Relaxed structures: amorphous Zn53Ga38Hf9 oxide

A learned potential made each cell by melting and quenching, and DFT then relaxed it at 0 K.

A cell of the glass, with its volume free (Ga16Hf4O55Zn23), relaxed in r2SCAN+rVV10:
98
Lattice="10.6059 0 0 0 10.6059 0 0 0 10.6059" pbc="T T T"
O 4.082 8.402 0.007
O 2.064 0.223 0.051
Zn 8.201 6.011 0.228
Zn 2.459 6.052 0.249
O 6.262 6.479 0.21
Ga 10.45 7.922 0.331
Zn 1.111 3.557 0.37
Ga 3.466 1.326 0.75
O 6.543 9.791 0.696
Zn 8.898 2.94 0.829
O 9.808 9.783 0.778
O 10.519 1.984 0.983
O 9.614 6.673 1.345
O 7.084 2.263 1.406
O 1.452 8.312 1.366
O 2.576 2.723 1.488
O 1.154 5.116 1.476
Zn 4.948 8.978 1.722
O 3.603 6.045 1.804
Ga 5.472 6.154 1.862
O 4.373 0.358 2.109
Zn 6.49 0.598 2.068
O 8.874 4.24 2.296
Zn 0.434 9.519 2.497
Zn 0.971 2.159 2.7
Zn 2.689 4.37 2.672
O 5.77 4.598 2.737
Zn 2.495 7.392 2.796
O 5.959 7.67 2.853
Zn 7.349 3.46 2.996
Hf 10.158 5.551 3.004
O 1.506 0.373 3.257
O 3.699 8.736 3.53
Ga 3.303 10.544 3.636
O 0.702 3.752 3.722
O 7.33 10.473 3.658
O 1.105 6.665 3.928
O 8.894 7.132 3.859
Ga 8.182 8.833 4.055
O 3.426 3.49 4.211
O 10.035 9.43 4.184
O 9.388 1.902 4.417
O 6.582 2.665 4.579
Hf 5.183 4.251 4.726
O 3.886 6.09 4.781
Hf 5.202 7.632 4.783
Zn 0.098 0.42 4.912
Ga 7.726 1.248 4.9
O 9.516 5.054 5.092
O 3.659 0.703 5.215
Zn 10.595 7.742 5.162
O 6.242 5.888 5.312
Zn 2.106 5.743 5.387
Hf 10.359 3.342 5.541
O 7.093 8.362 5.494
Zn 8.099 6.256 5.58
Zn 2.744 2.443 5.653
O 0.94 1.626 6.059
O 4.624 8.929 6.218
O 8.104 0.336 6.48
O 1.506 4.234 6.452
O 1.644 7.314 6.58
O 5.001 3.779 6.708
O 9.575 7.898 6.847
Zn 6.566 9.699 6.85
Ga 3.889 10.592 6.931
O 9.215 2.876 7.284
Zn 3.36 7.677 7.407
O 3.172 1.764 7.54
O 5.533 0.727 7.631
O 7.578 5.733 7.641
Ga 5.803 5.156 7.729
Ga 0.362 7.345 7.929
Ga 8.885 1.159 7.955
Zn 1.338 1.61 8.021
O 4.96 6.762 8.034
Zn 8.053 7.601 8.005
Ga 4.756 2.459 8.184
O 3.047 9.493 8.196
Ga 1.473 4.735 8.261
Zn 8.904 4.467 8.367
O 10.459 5.651 8.508
O 10.511 0.54 8.693
O 6.622 8.873 8.745
O 2.592 5.966 9.018
O 5.448 3.931 9.127
O 1.251 3.173 9.172
O 0.911 8.275 9.442
Zn 5.959 0.186 9.532
O 7.959 0.642 9.488
Ga 5.45 7.63 9.581
O 8.802 7.884 9.826
Ga 2.503 9.155 9.931
O 4.752 1.613 10.084
O 8.176 4.177 10.144
Ga 8.115 9.545 10.335
Ga 0.198 0.526 10.504
Zn 6.338 3.235 10.583

A cell of the glass, with its volume free (Ga16Hf4O55Zn23), relaxed in r2SCAN+rVV10:
98
Lattice="10.4788 0 0 0 10.4788 0 0 0 10.4788" pbc="T T T"
O 2.315 3.588 0.166
O 1.545 0.83 0.384
Zn 8.283 3.183 0.413
Hf 2.977 5.57 0.652
O 6.832 1.989 0.83
O 3.671 9.443 0.814
Ga 0.977 2.469 0.922
O 4.691 4.493 1.026
Ga 1.82 9.575 0.958
Ga 9.821 6.029 1.225
Zn 5.134 7.914 1.199
Zn 7.857 0.334 1.47
O 6.29 9.593 1.493
O 1.154 5.809 1.616
O 8.644 4.669 1.703
Zn 5.541 2.912 1.844
O 6.244 6.462 1.909
O 9.048 7.523 2.035
Ga 4.732 10.355 2.051
O 3.653 6.689 2.259
O 0.376 3.057 2.533
O 1.399 8.801 2.586
O 4.575 1.546 2.81
O 9.229 0.241 2.887
Ga 4.925 5.407 2.988
Ga 7.478 7.256 2.996
Zn 10.025 8.896 2.987
Zn 2.013 7.06 3.233
O 1.739 0.911 3.268
O 6.175 3.977 3.35
Ga 7.981 4.285 3.381
Zn 1.309 4.432 3.612
O 3.372 4.264 3.661
Zn 2.978 2.318 3.827
O 4.347 9.697 3.787
Hf 0.007 1.627 3.978
O 6.688 8.488 4.094
Zn 2.358 9.731 4.125
O 8.035 5.946 4.295
O 8.877 3.061 4.411
Zn 7.964 9.913 4.411
O 0.753 6.057 4.472
Ga 5.095 0.771 4.681
O 6.888 1.025 4.696
O 5.234 6.148 4.782
O 2.96 7.842 4.923
O 9.483 8.577 4.908
O 1.29 2.884 5.069
Hf 4.98 8.175 5.32
Zn 4.451 4.164 5.442
Zn 9.639 6.633 5.447
O 9.409 0.763 5.591
O 4.147 2.08 5.632
Ga 7.992 2.082 5.731
O 1.519 10.152 5.826
Ga 6.921 5.858 5.894
Zn 1.974 6.478 5.952
O 4.878 10.082 6.241
O 6.251 4.149 6.32
O 2.893 4.887 6.648
O 6.486 7.541 6.621
Hf 10.217 9.593 6.578
Ga 1.718 3.348 6.778
O 8.596 5.794 6.886
Zn 2.574 8.936 6.928
O 0.856 7.752 7.096
Ga 4.144 1.002 7.335
O 3.945 7.562 7.349
O 7.808 2.214 7.533
O 0.168 3.645 7.667
O 2.695 2.24 7.941
O 8.865 8.8 7.94
Ga 6.376 3.423 8.039
O 0.057 0.435 8.134
Ga 3.715 5.926 8.141
Ga 7.111 8.297 8.2
O 3.192 10.147 8.365
Zn 9.55 2.098 8.454
O 5.281 1.928 8.617
O 4.852 4.595 8.728
Ga 8.426 5.71 8.7
Zn 1.733 0.793 8.931
O 6.012 9.54 8.92
Zn 0.765 7.279 8.963
O 2.128 5.841 9.214
Zn 4.29 8.771 9.222
Zn 0.697 4.393 9.334
Zn 3.781 3.074 9.43
O 7.454 4.234 9.373
O 7.184 6.879 9.4
Zn 6.668 0.746 9.554
Zn 9.682 9.678 9.574
O 9.92 5.966 9.795
O 8.508 0.507 10.124
O 4.265 6.932 10.093
O 10.085 2.94 10.228
O 0.733 8.703 10.223
Zn 5.996 5.579 10.321

A cell of the glass, with its volume free (Ga18Hf4O59Zn24), relaxed in r2SCAN+rVV10:
105
Lattice="10.7688 0 0 0 10.7688 0 0 0 10.7688" pbc="T T T"
O 5.365 9.079 0.126
O 8.798 9.081 0.125
Zn 8.627 7.124 0.205
O 1.577 4.987 0.25
O 3.795 3.565 0.356
Ga 1.657 6.828 0.365
Hf 8.869 0.452 0.453
Zn 8.371 4 0.638
O 9.498 5.486 0.595
Ga 1.712 0.685 0.699
O 3.175 10.323 0.821
Zn 5.177 7.287 0.935
O 0.151 10.478 0.927
Zn 5.335 0.344 1.006
Ga 5.526 3.789 1.02
Ga 2.245 3.852 1.544
O 7.22 0.07 1.649
O 7.218 7.332 1.7
O 5.311 5.489 1.753
O 1.766 2.065 1.873
O 0.721 7.339 1.85
O 5.402 2.149 2.057
O 7.314 3.976 2.241
O 9.228 1.54 2.308
Zn 10.37 5.837 2.376
Zn 0.37 9.13 2.432
Zn 7.749 9.091 2.363
Zn 3.332 9.348 2.467
Zn 7.244 1.991 2.723
O 4.265 7.601 2.71
Zn 0.076 2.505 2.766
O 0.679 4.305 2.821
Ga 7.154 5.78 2.801
O 3.311 4.134 3.063
Ga 4.133 5.781 3.323
O 9.463 9.593 3.298
O 4.862 10.081 3.471
O 8.845 6.041 3.612
Zn 4.343 2.577 3.65
O 1.872 9.184 3.65
Ga 9.365 0.566 4.018
Ga 5.455 8.25 4.029
O 0.224 1.276 4.328
O 5.886 6.177 4.261
O 7.135 8.962 4.333
O 7.666 1.413 4.566
Zn 1.589 4.527 4.562
O 2.76 6.136 4.597
O 3.366 1.342 4.795
Zn 9.271 8.597 5.006
Ga 4.076 10.401 5.14
O 0.107 7.468 5.24
Hf 2.077 7.91 5.219
O 5.032 3.662 5.27
Ga 7.1 10.539 5.33
Ga 9.459 6.042 5.37
Ga 1.613 1.141 5.481
O 4.327 8.359 5.494
O 10.548 4.667 5.611
Ga 5.938 5.15 5.877
O 8.927 10.377 5.882
O 1.73 3.038 5.952
O 2.429 9.969 6.032
O 8.32 7.235 6.172
O 5.562 10.765 6.226
Zn 7.726 2.691 6.286
Zn 3.742 2.837 6.446
O 7.507 4.597 6.68
Ga 0.064 3.344 6.825
O 9.452 2.094 6.999
O 0.912 0.742 7.219
O 2.322 7.207 7.18
Zn 5.173 8.173 7.259
Ga 9.885 0.211 7.437
O 5.336 6.194 7.368
O 3.687 1.258 7.748
O 6.548 2.017 7.67
Zn 3.381 5.788 7.713
Ga 8.355 8.011 7.817
Ga 2.468 10.547 7.846
O 9.978 8.943 7.91
O 6.838 9.156 7.955
O 3.606 4.007 8.087
Zn 0.867 7.884 8.096
Hf 5.694 0.337 8.332
O 4.2 9.532 8.377
Zn 6.838 5.292 8.55
O 0.206 3.884 8.567
O 7.857 6.843 9.17
O 9.912 0.385 9.309
Zn 7.407 2.397 9.33
O 1.796 9.517 9.256
Zn 10.667 2.19 9.394
Hf 3.456 2.571 9.446
O 7.263 0.386 9.758
O 0.338 7.182 9.808
O 1.741 1.7 9.909
Zn 10.722 5.197 9.858
O 4.844 1.225 10.014
Zn 7.037 9.134 9.993
Zn 10.643 9.322 9.953
Ga 3.554 9.12 10.111
O 6.633 4.043 10.179
O 8.992 2.434 10.532
O 3.338 7.361 10.651

A cell of the glass, with its volume free (Ga16Hf4O55Zn23), relaxed in r2SCAN+rVV10:
98
Lattice="10.6089 0 0 0 10.6089 0 0 0 10.6089" pbc="T T T"
O 5.037 7.168 0.207
Hf 6.239 0.816 0.376
Zn 7.374 3.743 0.358
O 2.656 9.144 0.366
Zn 9.527 5.253 0.638
Ga 6.905 7.143 0.552
O 1.971 2.367 0.904
O 9.551 3.364 0.944
Hf 1.076 7.904 0.853
O 4.318 1.414 1.065
O 7.583 5.525 1.262
O 6.932 2.287 1.478
Zn 1.694 0.304 1.661
O 10.521 6.453 1.682
O 3.844 4.707 1.778
O 7.659 7.938 2.078
O 0.425 9.289 2.134
O 5.808 10.301 2.057
Ga 2.67 3.352 2.289
O 2.359 7.152 2.467
Zn 10.105 3.071 2.793
Ga 4.462 0.853 2.866
O 8.41 0.159 2.953
O 1.181 4.163 3.025
Ga 7.091 9.391 2.996
O 3.068 10.248 3.03
Ga 1.026 5.975 3.072
Zn 7.594 6.215 3.078
O 0.435 1.33 3.167
Zn 4.366 5.908 3.238
O 5.059 7.644 3.22
Zn 7.583 1.938 3.253
Ga 3.446 8.479 3.354
Ga 10.123 10.315 3.368
O 3.405 2.315 3.651
O 8.54 3.501 3.9
O 5.849 1.421 4.281
Zn 1.604 1.889 4.617
O 0.409 6.471 4.699
O 6.98 9.331 4.823
O 4.381 4.933 4.897
O 7.36 6.006 4.901
O 10.262 9.329 4.949
Zn 4.85 3.002 5.013
O 2.836 8.157 5.102
Ga 1.04 8.069 5.353
Ga 6.098 0.101 5.632
Ga 8.234 4.196 5.595
O 1.449 3.394 5.894
Zn 7.542 7.767 5.873
Zn 0.44 5.054 6.037
O 1.27 0.654 6.141
Ga 5.599 5.74 6.118
O 4.402 10.408 6.339
O 6.545 4.036 6.427
O 5.75 7.493 6.64
Zn 4.101 8.47 6.571
O 9.039 2.748 6.707
Zn 3.059 4.349 6.668
O 9.247 5.323 6.747
Zn 2.959 1.155 6.807
Ga 10.14 9.721 6.801
O 4.253 2.634 6.87
Zn 0.28 2.085 7.069
O 0.769 8.365 7.167
O 6.829 0.317 7.32
O 8.688 8.463 7.338
O 1.712 5.584 7.429
O 4.564 5.262 7.715
O 9.89 0.403 8.03
Zn 8.193 1.495 8.058
Zn 4.919 0.375 8.215
Ga 9.232 4.128 8.215
Hf 5.632 3.618 8.275
Zn 1.958 7.245 8.267
O 3.289 8.602 8.414
Zn 7.199 9.354 8.61
O 2.975 0.877 8.817
O 0.205 3.2 8.794
Ga 9.282 7.345 8.772
O 7.701 3.311 8.953
Zn 1.41 4.681 9.131
O 9.722 5.637 9.34
Zn 1.82 10.038 9.277
O 5.359 1.927 9.42
O 3.214 3.796 9.534
O 7.653 7.716 9.614
O 5.501 9.797 9.711
O 10.5 8.371 9.828
O 7.897 0.263 9.927
Zn 9.65 10.211 9.966
O 5.763 4.619 10.053
Ga 4.171 8.622 10.067
Ga 3.377 2.06 10.199
O 2.157 6.383 10.175
O 0.639 0.421 10.542
Hf 4.013 5.389 10.521
Zn 0.18 2.3 10.551

A cell of the glass, with its volume free (Ga16Hf4O54Zn22), relaxed in r2SCAN+rVV10:
96
Lattice="10.5351 0 0 0 10.5351 0 0 0 10.5351" pbc="T T T"
O 2.229 8.542 0.322
O 3.076 3.507 0.437
O 3.809 6.373 0.433
Zn 1.213 3.862 0.631
Zn 8.848 3.608 0.728
O 8.497 0.71 0.798
Zn 0.039 1.163 0.875
O 2.767 0.687 1.014
O 5.261 1.626 1.081
O 0.126 9.786 1.185
O 8.323 5.436 1.298
Zn 2.305 6.682 1.58
Ga 5.98 8.03 1.644
Zn 9.863 6.605 1.727
O 10.353 2.814 1.836
O 0.9 5.421 1.926
Hf 6.929 1.21 2.022
Zn 3.567 2.356 1.964
O 4.399 8.874 2.004
O 7.02 9.574 1.999
Ga 8.96 9.698 2.055
O 7.707 3.037 2.299
Hf 2.368 9.652 2.296
Zn 6.829 4.841 2.747
O 6.532 6.781 2.907
O 9.244 8.055 3
O 1.903 7.826 3.06
O 0.992 0.106 3.424
O 8.728 0.596 3.396
Ga 9.263 2.511 3.46
O 2.762 3.054 3.506
Zn 1.121 4.306 3.479
Zn 5.278 9.777 3.585
O 6.185 1.018 3.925
O 5.451 4.046 3.874
O 3.491 10.296 3.936
Ga 7.813 7.464 4.119
Zn 1.575 1.73 4.365
Zn 3.762 4.597 4.532
O 0.095 3.044 4.573
Zn 2.49 7.07 4.733
O 6.724 8.934 4.713
Zn 0.282 9.371 4.655
O 7.966 2.897 4.812
Ga 6.073 2.69 4.948
Ga 7.783 10.527 4.968
O 1.956 5.217 5.051
O 8.181 6.214 5.359
O 4.265 6.573 5.417
O 1.82 8.626 5.736
O 9.234 9.532 5.654
Ga 3.062 10.035 5.688
Zn 5.467 8.037 5.95
O 1.862 0.808 6.067
O 4.702 2.232 6.177
O 7.234 0.997 6.459
Zn 0.692 4.687 6.45
Ga 8.448 2.727 6.56
O 4.672 9.793 6.576
O 6.878 3.887 7.008
Ga 7.566 5.667 6.988
Ga 5.497 0.828 7.14
O 9.485 4.158 7.21
Zn 4.311 6.093 7.33
O 9.707 1.511 7.43
Zn 3.426 3.038 7.444
O 1.508 3.174 7.493
O 0.433 6.42 7.525
O 6.183 7.006 7.451
Zn 1.535 7.95 7.52
Zn 9.301 9.966 7.491
Hf 1.241 1.203 7.933
O 3.227 7.412 8.248
O 4.305 4.471 8.377
O 3.185 1.179 8.532
O 0.647 9.643 8.451
Ga 9.946 3.132 8.752
Zn 6.372 3.39 8.818
O 8.188 5.966 8.782
Zn 6.571 8.411 8.817
O 7.962 9.671 8.766
O 5.828 1.413 8.904
Ga 10.033 6.096 9.025
Zn 7.798 0.874 9.487
O 8.236 2.804 9.535
O 0.534 1.905 9.729
O 4.845 9.38 9.667
O 10.418 4.521 9.92
Ga 3.719 7.926 9.91
Hf 4.226 0.656 10.125
Ga 4.195 4.726 10.226
Ga 0.535 8.888 10.154
Ga 7.249 5.837 10.38
O 10.133 7.348 10.396
O 6.026 4.445 10.47
O 6.39 7.425 10.508

A cell of the glass, with its volume free (Ga16Hf4O55Zn23), relaxed in r2SCAN+rVV10:
98
Lattice="10.6685 0 0 0 10.6685 0 0 0 10.6685" pbc="T T T"
Zn 1.052 7.421 0.011
O 6.218 7.804 0.074
O 8.197 2.62 0.159
Hf 4.251 0.659 0.47
O 5.073 5.262 0.736
O 0.529 9.165 0.707
O 2.359 3.961 0.82
Zn 7.382 1.189 1
O 0.023 6.194 1.044
O 8.135 5.638 1.094
O 4.008 9.469 1.134
O 7.991 10.046 1.11
Ga 6.449 6.36 1.165
Ga 0.699 1.809 1.253
Zn 4.373 3.551 1.338
Ga 8.764 3.917 1.328
O 2.493 1.256 1.608
O 10.583 3.439 1.687
O 2.574 6.576 1.657
O 5.695 1.178 1.877
Hf 1.259 5.093 2.121
Zn 9.279 6.749 2.252
Zn 3.034 8.298 2.301
Ga 0.094 9.594 2.406
O 10.435 0.785 2.541
Zn 7.478 9.156 2.746
O 6.705 7.299 2.824
O 7.995 3.563 2.981
O 9.435 8.495 3.127
O 4.621 3.145 3.242
O 1.741 9.53 3.334
Ga 2.543 0.568 3.364
O 10.191 5.53 3.627
Ga 5.739 1.277 3.738
O 2.075 4.944 4.004
O 3.972 8.098 4.006
Zn 6.429 3.988 4.114
O 6.567 10.134 4.142
Ga 5.516 7.071 4.205
O 4.093 0.662 4.321
Ga 9.075 4.24 4.344
Ga 10.519 1.327 4.368
Ga 3.694 4.234 4.457
O 1.671 1.636 4.585
O 5.145 5.363 4.554
O 6.679 2.214 5.031
Zn 10.022 8.613 5.021
Zn 4.781 9.636 4.972
Zn 0.747 5.9 5.141
O 9.902 2.849 5.163
O 9.891 10.563 5.229
O 7.78 4.95 5.44
Zn 2.582 8.335 5.39
O 0.84 7.708 5.764
O 5.926 7.832 5.863
Zn 7.247 9.358 5.868
Zn 2.9 1.811 6.149
O 3.535 3.731 6.234
O 8.813 8.592 6.537
O 3.513 9.775 6.527
Ga 7.294 1.758 6.728
O 0.534 4.868 6.817
O 3.105 6.947 6.849
Zn 0.024 2.881 6.935
O 6.538 0.097 7.028
Zn 2.496 5.132 7.11
Ga 7.209 4.946 7.167
Zn 9.665 10.349 7.168
Ga 4.897 7.12 7.29
O 9.049 1.574 7.54
O 4.397 1.714 7.5
O 1.566 2.017 7.698
O 6.767 3.204 7.791
O 5.512 5.435 7.763
Zn 1.62 7.964 7.93
Hf 4.757 10.433 7.982
O 8.45 5.801 8.195
Zn 8.857 7.703 8.222
O 0.585 9.774 8.261
Hf 4.742 3.432 8.37
Ga 10.246 5.401 8.362
O 5.167 8.495 8.455
Ga 1.531 0.575 8.818
O 0.071 7.096 8.837
O 3.093 4.566 8.894
O 8.495 9.361 9.148
O 10.5 3.803 9.206
Zn 9.281 2.26 9.336
O 3.198 0.116 9.407
Zn 1.659 3.562 9.694
O 2.709 7.431 9.652
O 5.809 0.02 9.901
Zn 10.075 9.844 10.058
O 0.286 1.189 10.191
O 4.567 2.582 10.23
Zn 4.323 8.296 10.257
Ga 7.064 9.35 10.295
Zn 3.386 5.783 10.572
